Relaxed structures from a DFT study of one NO molecule in fluorosilicate glass (SiOF) with 7% F (modelled as Si36F8O68)

They can include metastable forms, forms that only their symmetry keeps from distorting, and reference structures, such as a clean host or a free molecule. Many lattices were held, and may come from another functional. Learned potentials proposed many of the starting structures, and made any amorphous part.

A cell of the film with one added NO (8 F, 1 N, 69 O and 36 Si atoms, net moment 1 μB), relaxed in r2SCAN+rVV10:
114
Lattice="12.0532 0.0236 -0.2607 0.0233 12.0602 -0.1696 -0.2632 -0.1715 11.6149" pbc="T T T"
Si 4.101 11.269 -0.071
O 3.198 7.319 0.048
O 10.895 2.596 0.132
O 11.067 8.525 0.442
O 8.935 0.875 0.465
O 5.585 11.009 0.545
O 7.094 7.14 0.612
O 3.49 2.551 0.904
Si 4.639 3.693 1.075
O 3.141 -0.01 1.159
Si 9.875 1.948 1.226
O 3.939 5.112 1.26
Si 3.317 6.575 1.466
Si 2.923 1.401 1.901
O 8.883 3.036 1.884
O 1.819 6.532 2.042
Si 7.845 7.049 2.041
Si 10.65 8.435 1.998
O 9.084 8.076 2.115
Si 6.068 11.241 2.061
O 1.369 1.595 2.241
O 8.393 5.55 2.247
F 7.439 10.493 2.277
O 10.793 1.269 2.35
O 5.5 3.291 2.402
O 4.27 7.332 2.538
O 6.251 0.748 2.551
O 11.514 7.262 2.711
O 10.969 9.876 2.659
Si 8.879 4.219 2.983
O 4.909 10.625 2.985
O 6.792 7.372 3.223
Si 0.194 1.32 3.312
O 3.815 1.477 3.275
Si 5.381 1.922 3.269
Si 0.895 6.598 3.351
O 10.367 4.362 3.568
Si 5.288 7.329 3.797
O 0.417 11.928 3.816
O 0.778 5.083 3.893
Si 11.476 10.723 3.938
O 7.906 3.855 4.225
O 2.686 9.813 4.228
Si 11.769 4.094 4.298
Si 4.279 10.064 4.342
O 0.187 2.537 4.383
O 1.583 7.476 4.521
O 5.994 2.144 4.748
O 5 8.654 4.68
O 10.195 11.354 4.691
O 5.071 6.072 4.807
O 8.564 1.395 4.941
Si 7.499 2.598 5.134
O 9.32 8.312 5.162
Si 1.664 8.955 5.165
O 0.238 9.704 5.173
N 8.708 7.332 5.302
F 7.308 10.12 5.545
O 4.525 11.135 5.514
Si 9.552 0.437 5.792
O 11.655 4.452 5.873
F 11.481 7.041 6.138
F 10.703 1.332 6.406
Si 4.824 5.875 6.396
F 7.507 2.99 6.663
O 3.741 4.671 6.655
O 2.183 8.845 6.687
O 8.78 11.82 6.845
Si 7.586 10.75 6.977
O 6.203 5.528 7.146
Si -0.077 5.681 7.093
O 4.212 7.202 7.068
Si 4.697 11.176 7.111
O 1.502 5.868 7.367
O 6.247 11.524 7.441
Si 3.402 8.45 7.671
Si 2.614 4.779 7.808
O 4.389 9.733 7.772
O 3.697 0.258 7.855
O 7.998 9.562 7.987
O 1.801 3.423 8.14
O 8.569 5.495 8.214
O 11.212 5.516 8.219
Si 6.989 5.32 8.536
F 3.362 5.243 9.133
Si 9.891 5.507 9.135
O 6.658 3.871 9.165
O 2.894 8.09 9.158
Si 3.601 0.964 9.302
O 4.529 2.289 9.292
O 11.735 2.456 9.273
Si 1.256 2.727 9.501
Si 8.409 9.768 9.55
O 6.615 6.432 9.638
O 2.072 1.354 9.662
O 9.286 1.585 9.67
O 9.979 9.436 9.774
O 8.069 11.307 9.866
O 9.88 4.176 10.03
Si 5.851 2.822 10.069
O 9.933 6.801 10.105
Si 10.399 2.658 10.157
F 0.125 8.08 10.152
O 4.102 -0.091 10.398
O 6.771 1.54 10.417
Si 8.174 0.762 10.533
Si 10.71 8.172 10.473
O 7.597 8.763 10.495
F 1.551 3.733 10.694
O 5.08 8.219 10.659
Si 3.474 8.271 10.655
Si 6.539 7.577 10.759
O 3.062 9.737 11.199
O 5.367 3.552 11.426

A cell of the film with one added NO (8 F, 1 N, 69 O and 36 Si atoms, net moment 1 μB), relaxed in r2SCAN+rVV10:
114
Lattice="12.0532 0.0236 -0.2607 0.0233 12.0602 -0.1696 -0.2632 -0.1715 11.6149" pbc="T T T"
Si 4.1 11.265 -0.073
O 3.196 7.308 0.038
O 10.89 2.605 0.136
O 11.059 8.515 0.45
O 8.933 0.881 0.466
O 5.587 11.013 0.539
O 7.101 7.12 0.599
O 3.487 2.546 0.902
O 3.163 12.047 0.986
Si 4.63 3.694 1.077
Si 9.872 1.953 1.229
O 3.923 5.107 1.271
Si 3.299 6.572 1.461
Si 2.921 1.396 1.9
O 8.879 3.037 1.892
O 1.793 6.535 2.022
Si 7.836 7.045 2.038
Si 10.636 8.435 2.005
O 9.069 8.079 2.116
Si 6.073 11.241 2.054
O 1.367 1.593 2.239
O 8.395 5.552 2.263
F 7.448 10.5 2.265
O 10.791 1.273 2.352
O 5.495 3.29 2.402
O 4.239 7.334 2.541
O 6.25 0.748 2.55
O 11.498 7.264 2.723
O 10.96 9.88 2.658
Si 8.877 4.218 2.993
O 4.919 10.616 2.977
O 6.767 7.366 3.203
Si 0.194 1.32 3.311
O 3.813 1.472 3.273
Si 5.378 1.92 3.268
Si 0.885 6.601 3.343
O 10.364 4.359 3.579
Si 5.27 7.325 3.789
O 0.417 11.927 3.812
O 0.775 5.086 3.886
Si 11.474 10.722 3.937
O 7.905 3.854 4.236
O 2.689 9.821 4.223
Si 11.772 4.095 4.298
Si 4.282 10.063 4.335
O 0.191 2.538 4.382
O 1.59 7.479 4.503
O 5.99 2.141 4.747
O 4.994 8.65 4.679
O 10.2 11.362 4.693
O 5.057 6.068 4.802
O 8.559 1.391 4.949
Si 7.493 2.593 5.14
N 9.379 8.32 5.225
Si 1.669 8.956 5.154
O 0.242 9.703 5.167
O 8.766 7.338 5.352
F 7.338 10.097 5.549
O 4.538 11.136 5.503
Si 9.555 0.439 5.796
O 11.666 4.458 5.873
F 11.513 7.052 6.123
F 10.701 1.342 6.409
Si 4.823 5.869 6.393
F 7.495 2.981 6.671
O 3.744 4.663 6.66
O 2.189 8.838 6.676
O 8.791 11.814 6.851
Si 7.601 10.741 6.979
O 6.21 5.525 7.132
Si -0.066 5.69 7.089
O 4.216 7.195 7.072
Si 4.707 11.173 7.101
O 1.512 5.87 7.375
O 6.258 11.516 7.429
Si 3.406 8.448 7.664
O 3.71 0.257 7.846
Si 2.618 4.775 7.814
O 4.395 9.73 7.76
O 8.001 9.559 8
O 1.799 3.422 8.142
O 8.568 5.485 8.212
O 11.209 5.54 8.209
Si 6.987 5.322 8.528
F 3.368 5.235 9.14
Si 9.892 5.516 9.129
O 6.645 3.88 9.167
O 2.898 8.095 9.154
Si 3.602 0.957 9.296
O 4.524 2.286 9.296
O 11.735 2.45 9.277
Si 1.257 2.718 9.5
O 2.07 1.343 9.649
O 6.615 6.446 9.618
Si 8.408 9.775 9.562
O 9.28 1.599 9.673
O 9.978 9.45 9.793
O 8.063 11.316 9.868
O 9.897 4.187 10.028
Si 5.842 2.828 10.071
O 9.923 6.812 10.096
Si 10.399 2.665 10.16
F 0.121 8.085 10.162
O 4.096 -0.102 10.39
O 6.766 1.549 10.423
Si 8.17 0.772 10.536
Si 10.705 8.177 10.48
O 7.594 8.77 10.507
F 1.557 3.718 10.697
O 5.08 8.216 10.665
Si 3.474 8.267 10.654
Si 6.541 7.576 10.755
O 3.062 9.729 11.206
O 5.356 3.561 11.426

A cell of the film with one added NO (8 F, 1 N, 69 O and 36 Si atoms, net moment 1 μB), relaxed in r2SCAN+rVV10:
114
Lattice="12.0532 0.0236 -0.2607 0.0233 12.0602 -0.1696 -0.2632 -0.1715 11.6149" pbc="T T T"
Si 3.64 11.218 -0.147
O 10.916 2.64 0.09
O 3.098 7.119 0.069
O 5.183 11.206 0.314
O 9.033 0.859 0.495
O 7.282 7.161 0.585
O 11.216 8.392 0.639
O 3.557 2.439 0.859
O 2.735 -0.011 1.098
Si 4.641 3.629 1.081
Si 9.962 1.964 1.222
O 3.871 4.982 1.426
Si 3.292 6.476 1.539
F 7.096 10.097 1.48
Si 5.91 11.115 1.729
Si 2.924 1.376 1.906
O 8.919 3.001 1.888
Si 7.963 7.044 2.039
O 8.568 5.557 2.155
O 1.84 6.499 2.226
Si 10.744 8.423 2.184
O 6.35 0.562 2.284
O 10.931 1.351 2.34
O 5.602 3.156 2.315
O 9.161 8.11 2.262
O 1.493 1.863 2.434
O 4.335 7.285 2.486
O 11.057 9.893 2.797
O 4.894 10.533 2.824
O 8.882 11.425 2.752
Si 8.959 4.226 2.937
O 11.578 7.279 2.97
Si 5.556 1.733 3.096
O 3.985 1.275 3.157
O 6.863 7.212 3.202
Si 0.281 1.411 3.391
O 10.457 4.344 3.496
Si 0.963 6.597 3.568
N 8.042 11.385 3.555
Si 5.356 7.263 3.747
O 0.588 11.969 3.751
Si 11.655 10.802 3.998
O 7.953 3.93 4.175
O 0.83 5.097 4.154
O 2.824 9.807 4.315
Si 4.421 10.026 4.271
Si 11.745 4.101 4.416
O 6.29 1.904 4.526
O 0.157 2.529 4.566
O 5.159 8.627 4.588
O 1.701 7.497 4.691
O 5.059 6.051 4.792
O 10.501 11.542 4.84
O 8.934 1.667 5.067
Si 7.632 2.629 5.068
O 0.39 9.781 5.238
Si 1.791 9.001 5.278
O 4.809 11.086 5.415
F 7.688 9.915 5.633
Si 9.802 0.603 5.926
O 11.415 4.503 5.951
F 11.19 7.101 6.052
Si 4.726 5.901 6.369
F 7.357 3.045 6.564
O 3.528 4.801 6.563
F 10.919 1.409 6.696
Si 11.725 5.827 6.827
O 2.237 8.979 6.827
O 8.912 11.921 6.842
O 4.178 7.266 7.01
Si 7.849 10.729 6.983
Si 4.912 11.138 7.024
O 6.04 5.49 7.197
O 1.26 6.037 7.314
O 6.457 11.437 7.386
O 3.915 0.253 7.702
Si 2.387 4.942 7.698
Si 3.49 8.517 7.736
O 4.548 9.739 7.753
O 1.57 3.586 7.977
O 8.352 9.641 8.05
O 10.981 5.702 8.232
O 8.342 5.622 8.4
Si 6.767 5.31 8.624
F 3.143 5.346 9.036
Si 3.458 0.847 9.13
O 1.921 1.334 9.124
O 6.508 3.796 9.135
O 11.639 2.529 9.2
Si 9.723 5.59 9.228
O 3.046 8.119 9.231
Si 1.158 2.727 9.279
O 4.442 2.087 9.462
O 9.226 1.588 9.689
O 6.246 6.371 9.733
Si 8.397 9.785 9.662
O 9.77 4.193 10.015
O 7.971 11.306 9.977
O 3.471 11.7 10.011
Si 10.335 2.692 10.128
Si 5.763 2.76 10.115
F 0.022 8.076 10.206
O 9.889 9.466 10.194
O 9.835 6.814 10.287
O 7.387 8.725 10.285
Si 8.155 0.766 10.607
O 6.752 1.56 10.562
F 1.65 3.524 10.563
Si 10.676 8.144 10.682
Si 6.425 7.56 10.816
Si 3.39 8.184 10.809
O 4.984 8.224 11.045
O 5.292 3.63 11.392
O 2.767 9.561 11.395

A cell of the film with one added NO (8 F, 1 N, 69 O and 36 Si atoms, net moment 1 μB), relaxed in r2SCAN+rVV10:
114
Lattice="12.0532 0.0236 -0.2607 0.0233 12.0602 -0.1696 -0.2632 -0.1715 11.6149" pbc="T T T"
O 5.67 3.793 -0.16
Si 3.753 11.342 -0.178
O 3.186 7.234 0.034
O 10.923 2.652 0.062
O 5.266 11.432 0.374
O 8.995 0.917 0.468
O 11.325 8.371 0.526
O 7.124 7.016 0.669
O 3.564 2.53 0.846
O 2.743 0.082 0.997
Si 4.681 3.683 1.095
Si 9.942 2.008 1.192
O 3.934 5.066 1.349
Si 3.352 6.553 1.489
F 7.209 10.347 1.52
Si 2.891 1.448 1.844
Si 5.953 11.262 1.806
O 8.923 3.068 1.853
O 9.206 7.997 2.045
Si 10.771 8.391 2.041
Si 7.915 7.027 2.079
O 1.888 6.546 2.154
O 10.879 1.369 2.322
O 1.435 1.899 2.337
O 5.55 3.218 2.396
O 8.387 5.529 2.395
O 6.377 0.655 2.529
O 4.38 7.338 2.467
O 11.024 9.885 2.633
O 4.869 10.564 2.774
O 11.597 7.281 2.878
Si 8.93 4.174 3.024
O 3.9 1.316 3.134
Si 5.455 1.816 3.212
Si 0.258 1.417 3.326
O 6.891 7.458 3.251
O 10.446 4.361 3.519
Si 0.988 6.616 3.482
O 0.58 11.958 3.631
O 8.426 9.984 3.746
Si 5.363 7.374 3.755
Si 11.612 10.8 3.838
O 0.851 5.105 4.047
N 7.634 10.772 4.06
Si 4.346 10.116 4.227
O 8.026 3.706 4.28
O 2.747 9.905 4.273
Si 11.785 4.112 4.364
O 0.17 2.531 4.512
O 1.697 7.534 4.612
O 5.036 8.709 4.593
O 10.419 11.593 4.565
O 6.025 2.044 4.706
O 5.123 6.137 4.787
O 0.306 9.785 5.128
O 8.541 1.298 5.241
Si 7.488 2.515 5.213
Si 1.732 9.04 5.208
O 4.756 11.197 5.349
Si 9.617 0.296 5.897
O 11.536 4.51 5.913
F 11.264 7.103 6.026
F 7.278 9.306 5.974
Si 4.78 5.981 6.363
O 3.621 4.839 6.565
F 7.329 3.035 6.694
O 8.984 11.253 6.691
F 10.631 1.153 6.753
Si 11.825 5.833 6.792
O 2.171 8.993 6.761
O 4.176 7.329 6.992
Si 4.904 11.223 6.958
Si 7.705 10.367 7.073
O 6.101 5.602 7.194
O 1.355 6.068 7.282
O 6.478 11.392 7.315
O 4.005 0.399 7.666
Si 2.476 4.977 7.696
Si 3.444 8.582 7.674
O 4.455 9.842 7.666
O 1.651 3.626 7.984
O 11.091 5.675 8.198
O 8.447 5.614 8.296
O 8.079 9.396 8.289
Si 6.869 5.407 8.595
F 3.218 5.399 9.038
Si 3.545 0.959 9.108
O 1.987 1.382 9.152
O 11.685 2.544 9.167
O 6.553 3.93 9.172
Si 9.806 5.596 9.158
O 3.044 8.209 9.191
Si 1.206 2.771 9.28
O 4.469 2.246 9.434
O 9.271 1.6 9.647
O 6.464 6.528 9.688
Si 8.429 9.77 9.818
O 9.825 4.216 9.98
O 8.032 11.323 9.96
O 3.648 11.8 9.972
Si 10.376 2.707 10.092
Si 5.819 2.845 10.102
F 0.101 8.089 10.076
O 9.999 9.513 10.115
O 9.898 6.852 10.179
O 6.78 1.586 10.436
Si 8.178 0.797 10.557
F 1.649 3.588 10.568
Si 10.767 8.164 10.571
O 7.596 8.77 10.743
Si 3.47 8.284 10.75
Si 6.507 7.594 10.898
O 5.074 8.315 10.926
O 2.912 9.676 11.356

A cell of the film with one added NO (8 F, 1 N, 69 O and 36 Si atoms, net moment 1 μB), relaxed in r2SCAN+rVV10:
114
Lattice="11.7977 -0.0413 0.3888 -0.0411 11.6705 -0.2597 0.3926 -0.262 12.277" pbc="T T T"
Si 7.22 6.918 0.225
O 0.204 0.325 0.262
Si 2.585 4.051 0.331
O 3.961 4.946 0.354
Si 5.699 9.427 0.368
O 2.967 2.514 0.706
O 9.685 4.197 0.869
O 6.226 7.998 0.874
O 4.213 9.61 0.939
O 6.669 10.579 0.938
Si 2.691 9.139 1.044
Si 6.501 0.503 1.121
O 4.918 0.793 1.235
O 9.57 0.898 1.211
O 1.507 4.581 1.403
O 8.147 6.318 1.385
O 1.825 10.463 1.364
Si 0.381 11.151 1.354
Si 3.966 1.932 1.833
Si 8.664 4.897 1.909
O 11.014 9.995 1.926
O 7.329 3.977 2.042
F 10.584 7.467 1.964
O 2.493 8.039 2.204
O 7.301 1.161 2.372
O 4.887 3.138 2.384
Si 8.895 1.126 2.642
F 0.316 0.486 2.837
Si 10.737 8.736 2.898
Si 6.045 4.031 3.008
Si 1.235 4.595 3.007
O 3.128 1.386 3.109
F 5.549 5.53 3.102
O 9.446 2.416 3.388
O 9.36 5.008 3.368
O 1.183 6.121 3.495
Si 1.59 7.675 3.484
O 0.223 8.553 3.46
F 9.231 -0.084 3.602
O 2.419 3.826 3.799
O 11.653 3.807 3.765
O 9.418 8.897 3.795
Si 10.077 3.728 4.076
Si 2.789 2.354 4.373
O 6.391 3.52 4.502
O 2.406 8.031 4.823
O 7.601 10.324 5.103
O 6.327 0.993 5.226
O 1.558 1.781 5.201
Si 8.805 9.264 5.239
O 4.091 2.459 5.329
Si 5.692 2.458 5.495
O 9.769 3.66 5.651
F 5.125 10.513 5.76
Si 6.505 11.281 5.777
O 0.281 11.361 5.835
F 8.214 7.936 5.867
N 5.338 6.965 6.062
O 9.931 9.807 6.253
Si 2.025 8.286 6.364
Si 0.753 1.206 6.457
O 0.484 8.775 6.452
O 5.348 6.086 6.829
Si 11.371 10.058 6.941
F 5.994 2.891 6.983
O 3.001 9.414 6.963
O 11.272 2.092 7.144
Si 9.9 2.933 7.089
O 2.197 6.905 7.185
O 8.678 1.909 7.363
O 6.927 -0.037 7.555
O 1.683 1.235 7.764
O 9.876 4.073 8.22
Si 3.713 9.916 8.314
Si 7.915 0.917 8.396
Si 1.686 6.049 8.45
O 2.559 4.693 8.548
O 5.22 9.332 8.498
O 11.194 10.42 8.507
O 3.783 -0.147 8.605
O 11.929 5.668 8.641
Si 2.753 1.044 8.934
O 8.975 -0.01 9.171
O 3.59 2.385 9.188
Si 10.491 5.199 9.19
O 9.509 6.485 9.185
O 7.094 7.616 9.274
O 7.068 1.717 9.514
Si 9.944 10.572 9.52
O 9.244 9.123 9.637
O 2.831 9.367 9.575
Si 3.344 3.893 9.704
Si 5.754 8.405 9.718
O 1.909 6.886 9.821
Si 8.624 7.654 9.855
O 4.774 4.583 10.055
F 1.944 0.678 10.246
O 4.5 7.454 10.179
Si 2.955 7.968 10.391
O 10.702 4.538 10.661
O 10.471 11.127 10.936
O 6.116 9.304 11.025
Si 7.332 2.11 11.055
O 8.712 2.937 11.124
O 2.441 3.849 11.076
O 8.588 7.376 11.444
Si 5.517 4.508 11.502
O 11.14 2.043 11.623
O 6.128 3.012 11.628
Si 10.181 3.359 11.635
O 6.715 5.557 11.711
O 2.601 8.2 11.937
O 7.434 0.788 11.977
Si 11.017 0.55 12.263

A cell of the film with one added NO (8 F, 1 N, 69 O and 36 Si atoms, net moment 1 μB), relaxed in r2SCAN+rVV10:
114
Lattice="11.7977 -0.0413 0.3888 -0.0411 11.6705 -0.2597 0.3926 -0.262 12.277" pbc="T T T"
Si 7.222 6.913 0.226
O 0.207 0.325 0.256
Si 2.586 4.044 0.328
O 3.959 4.942 0.353
Si 5.702 9.422 0.363
O 2.969 2.508 0.709
O 9.684 4.191 0.873
O 6.228 7.994 0.872
O 4.213 9.604 0.926
O 6.668 10.574 0.939
Si 2.69 9.137 1.038
Si 6.502 0.498 1.126
O 4.92 0.79 1.244
O 9.575 0.901 1.211
Si 0.384 11.151 1.349
O 1.504 4.575 1.397
O 8.147 6.314 1.387
O 1.829 10.464 1.359
Si 3.967 1.93 1.838
Si 8.664 4.894 1.914
O 11.019 9.994 1.918
O 7.33 3.973 2.049
F 10.584 7.467 1.961
O 2.496 8.041 2.202
O 7.305 1.153 2.376
O 4.886 3.139 2.387
Si 8.9 1.124 2.642
F 0.319 0.486 2.832
Si 10.738 8.738 2.892
Si 6.044 4.031 3.013
Si 1.233 4.594 3.001
O 3.129 1.387 3.115
F 5.552 5.531 3.104
O 9.445 2.415 3.392
O 9.361 5.007 3.372
O 1.179 6.121 3.483
Si 1.589 7.673 3.478
O 0.224 8.555 3.456
F 9.245 -0.084 3.6
O 2.418 3.829 3.796
O 11.653 3.805 3.763
O 9.419 8.904 3.788
Si 10.078 3.726 4.079
Si 2.785 2.358 4.375
O 6.387 3.52 4.508
O 2.403 8.024 4.82
O 7.608 10.336 5.1
O 6.313 0.994 5.229
O 1.548 1.788 5.199
Si 8.807 9.27 5.232
O 4.082 2.465 5.337
Si 5.684 2.46 5.501
O 9.774 3.658 5.655
F 5.13 10.501 5.757
Si 6.503 11.282 5.776
O 0.284 11.36 5.835
F 8.21 7.941 5.853
O 5.375 7.037 6.009
O 9.934 9.805 6.249
Si 2.023 8.276 6.361
Si 0.751 1.206 6.457
O 0.486 8.775 6.454
N 5.212 6.346 6.932
Si 11.372 10.058 6.94
F 5.989 2.893 6.989
O 3.013 9.392 6.96
Si 9.898 2.93 7.093
O 11.268 2.085 7.153
O 2.191 6.891 7.176
O 8.673 1.908 7.364
O 6.922 -0.037 7.556
O 1.689 1.236 7.759
O 9.872 4.069 8.225
Si 3.717 9.906 8.311
Si 7.912 0.915 8.397
Si 1.689 6.038 8.448
O 2.565 4.684 8.545
O 5.224 9.325 8.499
O 11.192 10.42 8.506
O 3.782 -0.157 8.595
O 11.933 5.654 8.643
Si 2.758 1.037 8.928
O 8.972 -0.014 9.169
O 3.599 2.376 9.185
Si 10.491 5.195 9.193
O 9.517 6.486 9.184
O 7.099 7.606 9.275
O 7.067 1.713 9.517
Si 9.943 10.571 9.52
O 9.245 9.122 9.641
O 2.832 9.361 9.572
Si 3.351 3.884 9.701
Si 5.758 8.395 9.717
O 1.914 6.879 9.816
Si 8.628 7.65 9.857
O 4.78 4.575 10.055
F 1.949 0.67 10.24
O 4.503 7.452 10.193
Si 2.956 7.963 10.391
O 10.697 4.539 10.666
O 10.47 11.129 10.934
O 6.127 9.299 11.02
Si 7.332 2.105 11.058
O 8.712 2.931 11.126
O 2.446 3.839 11.072
O 8.593 7.368 11.446
Si 5.518 4.504 11.504
O 11.142 2.043 11.621
O 6.128 3.008 11.633
Si 10.179 3.358 11.638
O 6.717 5.551 11.713
O 2.592 8.197 11.934
O 7.433 0.784 11.982
Si 11.019 0.551 12.261

A cell of the film with one added NO (8 F, 1 N, 69 O and 36 Si atoms, net moment 1 μB), relaxed in r2SCAN+rVV10:
114
Lattice="11.7977 -0.0413 0.3888 -0.0411 11.6705 -0.2597 0.3926 -0.262 12.277" pbc="T T T"
Si 7.224 6.917 0.227
O 0.212 0.33 0.268
Si 2.597 4.062 0.326
O 3.976 4.953 0.346
Si 5.694 9.432 0.371
O 2.977 2.523 0.693
O 9.654 4.198 0.881
O 6.216 7.994 0.859
O 4.211 9.612 0.949
Si 2.692 9.13 1.045
O 6.665 10.577 0.954
Si 6.501 0.501 1.129
O 4.919 0.798 1.244
O 9.579 0.916 1.214
O 1.522 4.596 1.399
O 8.126 6.321 1.407
O 1.819 10.449 1.362
Si 0.377 11.14 1.352
Si 3.959 1.935 1.831
Si 8.644 4.9 1.931
O 11.01 9.982 1.906
F 10.589 7.452 1.965
O 7.311 3.981 2.08
O 2.499 8.027 2.203
O 7.305 1.163 2.374
O 4.87 3.14 2.402
Si 8.899 1.13 2.645
F 0.305 0.461 2.845
Si 10.741 8.729 2.888
Si 6.026 4.023 3.046
Si 1.233 4.6 3
O 3.096 1.384 3.089
F 5.535 5.522 3.164
O 9.439 2.416 3.407
O 9.352 5.011 3.384
O 1.174 6.123 3.497
Si 1.592 7.673 3.483
O 0.23 8.559 3.45
F 9.238 -0.087 3.594
O 11.649 3.808 3.74
O 2.411 3.827 3.796
O 9.426 8.893 3.79
Si 10.079 3.731 4.081
Si 2.756 2.344 4.359
O 6.363 3.487 4.534
O 2.408 8.032 4.82
O 7.617 10.319 5.099
O 6.288 0.95 5.212
O 1.506 1.786 5.172
Si 8.812 9.251 5.234
O 4.051 2.417 5.325
Si 5.65 2.409 5.5
O 9.797 3.668 5.661
F 8.203 7.921 5.841
F 5.146 10.454 5.781
Si 6.507 11.255 5.778
O 0.264 11.359 5.83
O 9.933 9.777 6.263
Si 0.737 1.204 6.448
Si 2.032 8.275 6.364
O 0.494 8.774 6.455
Si 11.372 10.05 6.943
F 5.933 2.802 7.005
O 3.015 9.395 6.966
Si 9.899 2.942 7.102
O 6.948 5.509 7.145
N 5.838 5.85 7.074
O 11.261 2.083 7.175
O 2.196 6.891 7.178
O 8.663 1.929 7.362
O 6.935 -0.041 7.548
O 1.708 1.235 7.726
O 9.873 4.082 8.234
Si 3.721 9.907 8.316
Si 7.916 0.92 8.39
Si 1.699 6.036 8.447
O 2.576 4.682 8.539
O 5.231 9.331 8.501
O 11.203 10.419 8.509
O 3.782 -0.156 8.603
O 11.941 5.652 8.655
Si 2.749 1.035 8.919
O 8.988 -0.003 9.156
O 3.587 2.371 9.199
Si 10.495 5.206 9.202
O 9.53 6.505 9.193
O 7.116 7.635 9.303
O 7.065 1.705 9.516
Si 9.956 10.588 9.523
O 2.841 9.357 9.578
Si 3.353 3.884 9.702
Si 5.765 8.413 9.726
O 9.26 9.141 9.667
O 1.932 6.871 9.818
Si 8.645 7.668 9.876
O 4.793 4.565 10.046
F 1.912 0.665 10.212
O 4.519 7.45 10.186
Si 2.971 7.957 10.392
O 10.689 4.554 10.679
O 10.482 11.162 10.93
O 6.107 9.326 11.03
Si 7.339 2.097 11.056
O 8.725 2.912 11.118
O 2.451 3.863 11.073
Si 5.533 4.504 11.497
O 8.611 7.375 11.464
O 11.163 2.069 11.645
O 6.144 3.009 11.634
Si 10.178 3.367 11.647
O 6.734 5.552 11.698
O 2.612 8.187 11.937
O 7.433 0.776 11.981
Si 11.031 0.571 12.27

A cell of the film with one added NO (8 F, 1 N, 69 O and 36 Si atoms, net moment 1 μB), relaxed in r2SCAN+rVV10:
114
Lattice="11.7977 -0.0413 0.3888 -0.0411 11.6705 -0.2597 0.3926 -0.262 12.277" pbc="T T T"
Si 7.224 6.919 0.23
O 0.209 0.328 0.266
Si 2.594 4.061 0.326
O 3.972 4.952 0.349
Si 5.696 9.433 0.374
O 2.97 2.52 0.694
O 9.652 4.194 0.883
O 6.219 7.997 0.864
O 4.21 9.613 0.944
Si 2.69 9.134 1.047
O 6.664 10.579 0.957
Si 6.498 0.503 1.131
O 4.916 0.797 1.244
O 9.577 0.906 1.219
O 1.517 4.596 1.397
O 8.132 6.324 1.406
O 1.819 10.455 1.366
Si 0.375 11.143 1.354
Si 3.954 1.934 1.83
Si 8.643 4.9 1.931
O 11.009 9.984 1.912
F 10.592 7.454 1.967
O 7.306 3.986 2.076
O 2.499 8.034 2.207
O 7.302 1.166 2.376
O 4.866 3.14 2.396
Si 8.896 1.128 2.648
F 0.3 0.468 2.844
Si 10.74 8.729 2.893
Si 6.023 4.019 3.043
Si 1.231 4.602 2.998
O 3.093 1.383 3.09
F 5.529 5.517 3.172
O 9.438 2.415 3.405
O 9.349 5.009 3.386
O 1.175 6.125 3.495
Si 1.592 7.676 3.486
O 0.228 8.559 3.456
F 9.229 -0.087 3.602
O 11.648 3.811 3.738
O 2.41 3.828 3.793
O 9.423 8.889 3.793
Si 10.079 3.729 4.082
Si 2.751 2.345 4.358
O 6.363 3.471 4.525
O 2.406 8.032 4.824
O 7.611 10.307 5.107
O 6.277 0.939 5.219
O 1.499 1.792 5.17
Si 8.816 9.25 5.24
O 4.047 2.417 5.325
Si 5.646 2.402 5.496
O 9.803 3.663 5.662
F 5.142 10.443 5.794
Si 6.503 11.245 5.786
O 0.288 11.35 5.84
F 8.224 7.918 5.86
O 9.939 9.792 6.257
Si 2.028 8.271 6.368
Si 0.74 1.203 6.45
O 0.488 8.764 6.462
O 5.951 5.918 6.929
Si 11.377 10.048 6.947
F 5.932 2.812 6.997
O 3.007 9.393 6.972
Si 9.898 2.937 7.103
N 7.017 5.474 7.086
O 11.251 2.064 7.177
O 2.198 6.887 7.179
O 8.654 1.932 7.363
O 6.936 -0.046 7.554
O 1.714 1.253 7.724
O 9.882 4.075 8.237
Si 3.717 9.909 8.319
Si 7.914 0.921 8.393
O 2.577 4.683 8.542
Si 1.699 6.036 8.451
O 5.227 9.331 8.505
O 11.2 10.417 8.512
O 3.78 -0.154 8.601
O 11.941 5.652 8.659
Si 2.752 1.042 8.918
O 8.99 0.003 9.159
O 3.596 2.373 9.202
Si 10.494 5.204 9.204
O 9.53 6.504 9.193
O 7.11 7.632 9.299
O 7.06 1.704 9.518
Si 9.952 10.586 9.524
O 2.839 9.363 9.585
Si 3.356 3.886 9.704
Si 5.764 8.414 9.73
O 9.251 9.14 9.66
O 1.93 6.875 9.819
Si 8.64 7.665 9.872
O 4.791 4.572 10.051
F 1.912 0.671 10.209
O 4.516 7.455 10.193
Si 2.967 7.962 10.397
O 10.687 4.553 10.682
O 10.477 11.154 10.934
O 6.114 9.325 11.032
Si 7.334 2.099 11.057
O 8.719 2.916 11.116
O 2.45 3.862 11.072
Si 5.53 4.506 11.501
O 8.606 7.375 11.461
O 11.153 2.063 11.645
O 6.138 3.01 11.635
Si 10.173 3.365 11.648
O 6.731 5.553 11.708
O 2.604 8.191 11.941
O 7.431 0.779 11.983
Si 11.025 0.566 12.271
